Relaxed surfaces of Sc3Co4P4 (Immm)

Miller indices refer to the conventional cell with roughly a = 3.7 Å, b = 6.4 Å, c = 12.2 Å. A slab's termination, or an adsorbate's site, needn't be the most stable one. Unless it was free, the lattice is the bulk crystal's, which may come from another functional.

A (121) slab (40 Co, 40 P and 30 Sc atoms), relaxed in r2SCAN:
110
Lattice="9.7665 0 0 2.7931 12.4278 0 0 0 25.6967" pbc="T T F"
Co 2.724 3.213 7.618
Co 9.004 9.426 7.618
P 0.621 2.666 7.723
P 6.901 8.879 7.723
P 3.257 5.331 7.838
P 7.632 5.315 7.77
P 4.145 11.529 7.77
P 9.537 11.545 7.838
Sc 5.564 3.72 7.882
Sc 11.844 9.934 7.882
Co 8.256 3.191 8.027
Co 4.77 9.405 8.027
Sc 10.344 5.284 8.144
Sc 6.857 11.498 8.144
Sc 8.979 0.532 8.365
Co 6.258 1.212 8.372
Sc 5.493 6.746 8.365
Co 2.771 7.426 8.372
P 4.112 1.685 8.632
P 10.392 7.899 8.632
Co 1.898 1.116 8.696
Co 8.178 7.33 8.696
P 7.625 2.181 9.94
Co 9.875 2.719 9.906
P 4.138 8.395 9.94
Co 6.389 8.933 9.906
Sc 2.777 3.345 10.164
Sc 9.057 9.559 10.164
Co 5.409 2.631 10.32
P 5.025 4.85 10.275
Co 11.689 8.845 10.32
P 11.304 11.064 10.275
Sc 7.633 4.816 10.424
Sc 4.146 11.03 10.424
Sc 6.273 0.065 10.728
Co 3.574 0.749 10.657
P 10.284 4.764 10.693
Sc 2.786 6.279 10.728
Co 9.853 6.963 10.657
P 6.797 10.978 10.693
P 1.383 1.221 11.007
P 7.663 7.435 11.007
Co 8.909 0.678 11.129
Co 5.422 6.892 11.129
Co 7.096 2.267 12.2
Co 3.609 8.481 12.2
P 4.873 1.701 12.33
P 11.153 7.914 12.33
Sc 9.764 2.861 12.577
Sc 6.278 9.075 12.577
Co 2.657 2.176 12.673
P 2.25 4.377 12.652
Co 8.937 8.39 12.673
P 8.53 10.591 12.652
Sc 4.874 4.335 12.848
Sc 11.154 10.549 12.848
Co 0.811 0.28 13.024
P 7.498 4.293 13.045
Co 7.091 6.494 13.024
P 4.012 10.507 13.045
Sc 9.75 5.809 13.12
Sc 6.263 12.023 13.12
P 8.361 0.755 13.366
P 4.875 6.969 13.366
Co 6.139 0.189 13.497
Co 2.652 6.403 13.497
Co 4.326 1.778 14.567
Co 10.606 7.992 14.567
P 2.085 1.235 14.69
P 8.365 7.449 14.69
Co 9.661 1.707 15.04
Sc 6.962 2.39 14.969
P 9.231 3.906 15.003
Co 6.174 7.921 15.04
Sc 3.475 8.604 14.969
P 5.744 10.12 15.003
Sc 2.115 3.854 15.273
Sc 8.395 10.068 15.273
P 4.723 3.82 15.422
Co 4.339 6.039 15.376
P 11.003 10.034 15.422
Co 10.619 12.253 15.376
Sc 6.97 5.324 15.533
Sc 3.484 11.538 15.533
P 5.61 0.275 15.757
Co 9.639 5.951 15.791
P 2.123 6.489 15.757
Co 6.152 12.165 15.791
Co 1.57 1.339 17.001
Co 7.85 7.553 17.001
P 9.123 0.771 17.065
P 5.636 6.985 17.065
Co 6.977 1.243 17.324
Sc 4.255 1.924 17.331
Co 3.49 7.457 17.324
Sc 10.535 8.138 17.331
Sc 9.17 3.386 17.553
Sc 5.684 9.6 17.553
Co 1.492 5.479 17.67
Co 7.771 11.693 17.67
Sc 4.184 4.95 17.814
Sc 10.463 11.163 17.814
P 6.491 3.339 17.859
P 2.116 3.355 17.926
P 3.004 9.552 17.859
P 8.396 9.569 17.926
P 9.127 6.004 17.973
P 5.64 12.218 17.973
Co 7.024 5.457 18.079
Co 3.537 11.671 18.079

A (001) slab (16 Co, 16 P and 12 Sc atoms), relaxed in r2SCAN:
44
Lattice="3.6931 0 0 0 12.7792 0 0 0 27.0907" pbc="T T F"
Sc 0 0 7.52
P 1.847 1.898 7.45
P 1.847 10.882 7.45
Sc 0 3.176 8.754
Sc 0 9.605 8.755
Co 1.847 1.28 9.655
Co 1.847 11.5 9.655
Co 1.847 5.155 9.805
Co 1.847 7.624 9.804
P 0 6.389 10.014
P 0 0 10.182
P 1.847 3.176 10.805
P 1.847 9.603 10.806
Co 0 1.937 11.397
Co 0 4.433 11.407
Co 0 8.346 11.407
Co 0 10.842 11.397
Sc 1.847 6.39 12.05
Sc 1.847 0 12.06
P 0 1.323 13.54
Sc 1.847 3.195 13.545
Sc 1.847 9.584 13.546
P 0 11.456 13.54
P 0 5.067 13.551
P 0 7.712 13.551
Sc 1.847 0 15.041
Sc 1.847 6.389 15.031
Co 0 1.956 15.684
Co 0 4.452 15.694
Co 0 8.327 15.694
Co 0 10.822 15.684
P 1.847 3.213 16.285
P 1.847 9.566 16.285
P 0 6.389 16.908
P 0 0 17.077
Co 1.847 1.234 17.286
Co 1.847 11.545 17.286
Co 1.847 5.11 17.435
Co 1.847 7.669 17.435
Sc 0 3.215 18.336
Sc 0 9.565 18.336
P 1.847 4.492 19.641
Sc 0 6.39 19.57
P 1.847 8.288 19.64

A (011) slab (16 Co, 16 P and 12 Sc atoms), relaxed in r2SCAN:
44
Lattice="3.6931 0 0 0 13.7637 0 0 0 24.822" pbc="T T F"
Sc 0 3.193 7.483
Sc 1.847 10.075 7.483
Co 0 0.281 7.678
P 1.847 4.957 7.741
Co 1.847 7.163 7.678
P 0 11.839 7.741
P 1.847 1.439 8.333
P 0 8.321 8.333
Co 1.847 3.4 9.433
Co 0 10.282 9.433
Sc 0 5.882 9.497
Sc 1.847 12.764 9.497
Co 0 1.574 9.749
Co 1.847 8.455 9.749
P 0 3.558 10.861
P 1.847 10.44 10.861
P 1.847 6.791 11.232
P 0 13.673 11.232
Sc 1.847 1.852 11.708
Co 1.847 4.61 11.679
Sc 0 8.734 11.708
Co 0 11.492 11.679
Co 0 3.34 13.143
Sc 0 6.098 13.114
Co 1.847 10.222 13.143
Sc 1.847 12.98 13.114
P 0 1.159 13.59
P 1.847 8.041 13.59
P 1.847 4.392 13.961
P 0 11.274 13.961
Co 1.847 6.376 15.073
Co 0 13.258 15.073
Sc 1.847 2.068 15.325
Sc 0 8.95 15.325
Co 0 4.55 15.389
Co 1.847 11.432 15.389
P 0 6.511 16.489
P 1.847 13.392 16.489
Co 0 0.787 17.144
P 0 2.992 17.081
Co 1.847 7.669 17.144
P 1.847 9.874 17.081
Sc 1.847 4.756 17.339
Sc 0 11.638 17.339
